Relaxed structures: Fm-3m PbF2(111) on C2/c LuNbO4(010)

5 cells of PbF2(111) on 3 of LuNbO4(010), with [1-21] along [102]; the film is strained by +3.6% and −0.5% in the plane and −1.5% along its normal. The learned potential PET-MAD placed the film on the substrate, for up to three pairs of terminations. DFT then relaxed up to 6 Å on each side of the interface, with the rest of the substrate held and the rest of the film rigid, and the same atoms of each slab alone.

The interface (60 F, 24 Lu, 24 Nb, 96 O and 30 Pb atoms), relaxed in r2SCAN+rVV10:
234
Lattice="5.365 5.1506 0 -9.6918 5.1506 0 0 0 53.76" pbc="T T F"
O -6.963 6.26 6.748
O -1.944 6.26 6.748
O 3.075 6.26 6.748
O -4.888 4.057 6.752
O 0.131 4.057 6.752
O -4.542 9.208 6.752
Lu -3.595 2.579 7.748
Lu 1.424 2.579 7.748
Lu -3.249 7.729 7.748
Nb -5.93 5.156 7.78
Nb -0.911 5.156 7.78
Nb 4.108 5.156 7.78
O -0.031 1.246 8.624
O -7.148 3.906 8.618
O -2.129 3.906 8.618
O 2.89 3.906 8.618
O -4.704 6.397 8.624
O 0.315 6.397 8.624
O -4.585 3.845 9.424
O 0.434 3.845 9.424
O -7.267 6.457 9.42
O -2.248 6.457 9.42
O 2.771 6.456 9.42
O -4.239 8.996 9.424
Nb -8.436 5.152 10.2
Nb -3.418 5.152 10.2
Nb 1.601 5.152 10.2
Lu -1.081 2.576 10.435
Lu -5.754 7.727 10.435
Lu -0.735 7.727 10.435
O 0.046 0.864 11.314
O -7.228 4.286 11.312
O -2.209 4.286 11.312
O 2.81 4.286 11.312
O -4.626 6.015 11.314
O 0.392 6.015 11.314
O -2.38 1.707 12.156
O -4.802 3.443 12.156
O 0.216 3.443 12.156
O -7.053 6.858 12.156
O -2.034 6.858 12.156
O -4.456 8.594 12.156
Lu -5.928 5.151 13.066
Lu -0.909 5.151 13.066
Lu 4.11 5.151 13.066
Nb -3.591 2.575 13.264
Nb 1.428 2.575 13.264
Nb -3.245 7.726 13.264
O 0.281 1.284 14.1
O -2.444 3.866 14.1
O 2.575 3.866 14.1
O -4.392 6.435 14.1
O 0.627 6.435 14.1
O -2.098 9.017 14.1
O -2.229 1.284 14.781
O -4.954 3.867 14.781
O 0.065 3.866 14.781
O -6.901 6.435 14.781
O -1.883 6.435 14.781
O -4.608 9.017 14.781
Nb -1.082 2.575 15.618
Nb -5.755 7.726 15.618
Nb -0.736 7.726 15.618
Lu -8.437 5.151 15.815
Lu -3.418 5.151 15.815
Lu 1.601 5.151 15.815
O 0.13 1.707 16.726
O -2.293 3.443 16.726
O 2.726 3.443 16.726
O -4.543 6.858 16.726
O 0.476 6.858 16.726
O -1.947 8.594 16.726
O -4.716 4.283 17.511
O 0.303 4.283 17.511
O -7.139 6.019 17.511
O -2.12 6.019 17.511
O 2.899 6.018 17.511
O -4.37 9.433 17.511
Lu -3.591 2.575 18.421
Lu 1.428 2.575 18.421
Lu -3.245 7.726 18.421
Nb -5.928 5.151 18.619
Nb -0.909 5.151 18.619
Nb 4.11 5.151 18.619
O -0.108 1.291 19.455
O -7.074 3.86 19.455
O -2.056 3.86 19.455
O 2.963 3.859 19.455
O -4.781 6.442 19.455
O 0.238 6.442 19.455
O -4.565 3.86 20.137
O 0.454 3.859 20.137
O -7.29 6.442 20.137
O -2.271 6.442 20.137
O 2.748 6.442 20.137
O -4.219 9.01 20.137
Nb -8.437 5.151 20.973
Nb -3.418 5.151 20.973
Nb 1.601 5.151 20.973
Lu -1.082 2.575 21.17
Lu -5.755 7.726 21.17
Lu -0.736 7.726 21.17
O 0.043 0.868 22.081
O -7.226 4.283 22.081
O -2.207 4.283 22.081
O 2.812 4.283 22.081
O -4.629 6.019 22.081
O 0.389 6.019 22.081
O -2.392 1.686 22.82
O -4.825 3.432 22.883
O 0.206 3.433 22.903
O -2.026 6.849 22.89
O -7.058 6.872 22.857
O -4.475 8.605 22.912
Lu -0.893 5.133 23.801
Lu -5.933 5.156 23.754
Lu 4.09 5.163 23.799
Nb -3.582 2.542 23.949
Nb 1.436 2.569 24.001
Nb -3.242 7.727 23.974
O -2.485 3.887 24.746
O 0.3 1.234 24.801
O 2.549 3.889 24.829
O -4.391 6.426 24.783
O 0.608 6.442 24.825
O -2.096 9.018 24.79
O -2.262 1.35 25.405
O -6.901 6.431 25.441
O -4.978 3.934 25.546
O 0.034 3.821 25.583
O -1.896 6.396 25.554
O -4.573 8.966 25.668
Nb -0.747 7.744 26.342
Nb -1.131 2.54 26.434
Lu -3.409 5.123 26.351
Lu -8.363 5.195 26.442
Nb -5.706 7.603 26.419
Lu 1.624 5.15 26.545
O 0.113 1.64 27.459
O 2.895 3.439 27.502
O -2.218 3.659 27.46
O -4.559 6.6 27.482
O 0.421 6.951 27.481
O -1.92 8.623 27.453
F 3.072 6.052 27.832
F -7.18 6.008 28.042
F 0.562 4.542 28.325
Pb 1.337 2.625 29.446
Pb -3.177 2.008 29.71
Pb -6.157 4.597 29.748
Pb -1.675 5.579 29.676
Pb -4.721 8.73 29.75
F -3.727 4.439 30.05
F -1.102 3.267 30.36
F 2.794 4.567 30.432
F -8.402 5.258 30.458
F -5.91 6.866 30.486
F -0.114 7.249 30.502
F -3.038 7.365 30.53
F -1.761 5.535 32.007
F -4.697 8.825 32.087
F 1.026 2.609 32.204
F -5.925 4.623 32.161
F 2.263 6.794 32.178
Pb -4.11 6.434 32.831
Pb 2.713 4.335 32.925
Pb -1.28 3.264 32.955
Pb -8.21 5.438 32.966
Pb -0.028 7.452 32.999
F -0.836 0.887 33.756
F -3.64 3.977 33.756
F 0.444 5.007 33.756
F -6.444 7.067 33.756
F -2.359 8.098 33.756
F -1.31 3.288 35.47
F 2.775 4.318 35.47
F -8.198 5.348 35.47
F -4.113 6.378 35.47
F -0.029 7.408 35.47
Pb -0.818 0.884 36.291
Pb -3.622 3.974 36.291
Pb 0.462 5.004 36.291
Pb -6.426 7.065 36.291
Pb -2.341 8.095 36.291
F 0.952 2.603 37.107
F -5.936 4.664 37.107
F -1.852 5.694 37.107
F 2.233 6.724 37.107
F -4.655 8.784 37.107
F -0.802 0.884 38.82
F -3.606 3.974 38.82
F 0.479 5.005 38.82
F -6.409 7.065 38.82
F -2.325 8.095 38.82
Pb 0.97 2.601 39.641
Pb -5.918 4.661 39.641
Pb -1.834 5.691 39.641
Pb 2.25 6.721 39.641
Pb -4.638 8.781 39.641
F -1.344 3.29 40.458
F 2.74 4.32 40.458
F -8.232 5.351 40.458
F -4.148 6.381 40.458
F -0.063 7.411 40.458
F 0.986 2.601 42.171
F -5.902 4.661 42.171
F -1.817 5.691 42.171
F 2.267 6.721 42.171
F -4.621 8.782 42.171
Pb -1.333 3.291 43.01
Pb 2.752 4.321 43.01
Pb -8.221 5.351 43.01
Pb -4.136 6.381 43.01
Pb -0.052 7.411 43.01
F -0.843 0.89 43.916
F -3.647 3.981 43.916
F 0.437 5.011 43.916
F -6.451 7.071 43.916
F -2.366 8.101 43.916
F -1.302 3.292 45.439
F 2.782 4.322 45.439
F -8.19 5.353 45.439
F -4.106 6.383 45.439
F -0.021 7.413 45.439
Pb -0.811 0.88 46.337
Pb -3.615 3.971 46.337
Pb 0.469 5.001 46.337
Pb -6.419 7.061 46.337
Pb -2.335 8.091 46.337
F 0.975 2.6 46.912
F -5.913 4.661 46.912
F -1.829 5.691 46.912
F 2.255 6.721 46.912
F -4.633 8.781 46.912

The strained slab of Fm-3m PbF2(111) alone (60 F and 30 Pb atoms), relaxed in r2SCAN+rVV10:
90
Lattice="5.365 5.1506 0 -9.6918 5.1506 0 0 0 32" pbc="T T F"
F -0.834 0.88 7.097
F -3.634 3.971 7.098
F 0.446 5.003 7.087
F -6.44 7.057 7.104
F -2.358 8.094 7.096
Pb 0.949 2.597 7.66
Pb -5.941 4.657 7.661
Pb -1.858 5.689 7.657
Pb 2.225 6.717 7.661
Pb -4.666 8.775 7.661
F -1.359 3.287 8.538
F 2.728 4.319 8.546
F -8.245 5.344 8.533
F -4.159 6.376 8.538
F -0.078 7.407 8.543
F 0.989 2.6 10.063
F -5.903 4.651 10.063
F -1.813 5.689 10.059
F 2.271 6.719 10.063
F -4.631 8.775 10.064
Pb -1.331 3.286 10.965
Pb 2.749 4.317 10.969
Pb -8.223 5.343 10.96
Pb -4.136 6.372 10.964
Pb -0.049 7.404 10.969
F -0.839 0.882 11.793
F -3.643 3.972 11.793
F 0.442 5.002 11.793
F -6.446 7.063 11.793
F -2.362 8.093 11.793
F -1.312 3.283 13.507
F 2.772 4.313 13.507
F -8.2 5.343 13.507
F -4.116 6.373 13.507
F -0.032 7.404 13.507
Pb -0.821 0.879 14.328
Pb -3.625 3.97 14.328
Pb 0.459 5 14.328
Pb -6.428 7.06 14.328
Pb -2.344 8.09 14.328
F 0.949 2.599 15.144
F -5.939 4.659 15.144
F -1.854 5.689 15.144
F 2.23 6.719 15.144
F -4.658 8.78 15.144
F -0.805 0.879 16.858
F -3.608 3.97 16.858
F 0.476 5 16.858
F -6.412 7.06 16.858
F -2.328 8.09 16.858
Pb 0.967 2.596 17.679
Pb -5.921 4.656 17.679
Pb -1.837 5.686 17.679
Pb 2.248 6.716 17.679
Pb -4.64 8.777 17.679
F -1.347 3.285 18.495
F 2.738 4.316 18.495
F -8.235 5.346 18.495
F -4.151 6.376 18.495
F -0.066 7.406 18.495
F 0.984 2.596 20.209
F -5.904 4.657 20.209
F -1.82 5.687 20.209
F 2.264 6.717 20.209
F -4.624 8.777 20.209
Pb -1.335 3.286 21.047
Pb 2.749 4.316 21.047
Pb -8.223 5.346 21.047
Pb -4.139 6.377 21.047
Pb -0.055 7.407 21.047
F -0.846 0.885 21.953
F -3.65 3.976 21.953
F 0.435 5.006 21.953
F -6.453 7.066 21.953
F -2.369 8.096 21.953
F -1.305 3.288 23.476
F 2.78 4.318 23.476
F -8.193 5.348 23.476
F -4.108 6.378 23.476
F -0.024 7.408 23.476
Pb -0.814 0.875 24.374
Pb -3.618 3.966 24.374
Pb 0.466 4.996 24.374
Pb -6.422 7.056 24.374
Pb -2.337 8.086 24.374
F 0.972 2.596 24.949
F -5.916 4.656 24.949
F -1.831 5.686 24.949
F 2.253 6.716 24.949
F -4.635 8.776 24.949
